Relaxed surfaces of Zr2NTe (R3m)

Miller indices refer to the conventional cell with roughly a = 3.5 Å, c = 19.6 Å. A slab's termination, or an adsorbate's site, needn't be the most stable one. Unless it was free, the lattice is the bulk crystal's, which may come from another functional.

A (0001) slab (4 N, 4 Te and 8 Zr atoms), relaxed in r2SCAN with the first 6 atoms held:
16
Lattice="3.5208 0 0 0 6.0982 0 0 0 28.2107" pbc="T T F"
Zr 0 0 11.932
Zr 1.76 3.049 11.932
Te 0 2.033 14.105
Te 1.76 5.082 14.105
Zr 0 0 16.293
Zr 1.76 3.049 16.293
Te 0 6.055 7.54
Zr 1.76 0.987 9.61
Zr 0 4.051 9.677
N 0 2.006 10.737
N 1.76 5.112 10.681
N 1.76 1.008 17.333
N 0 4.086 17.467
Zr 1.76 5.114 18.505
Zr 0 2.006 18.556
Te 1.76 1.042 20.658

A (0001) slab (2 N, 2 Te and 4 Zr atoms), relaxed in r2SCAN with the first 3 atoms held:
8
Lattice="3.5208 0 0 -1.7604 3.0491 0 0 0 26.0376" pbc="T T F"
N 0 2.033 10.761
Zr 0 0 11.932
Te 0 2.033 14.105
Te 0 0 7.555
Zr 1.76 1.016 9.619
Zr 0 0 16.288
N 1.76 1.016 17.416
Zr 0 2.033 18.493
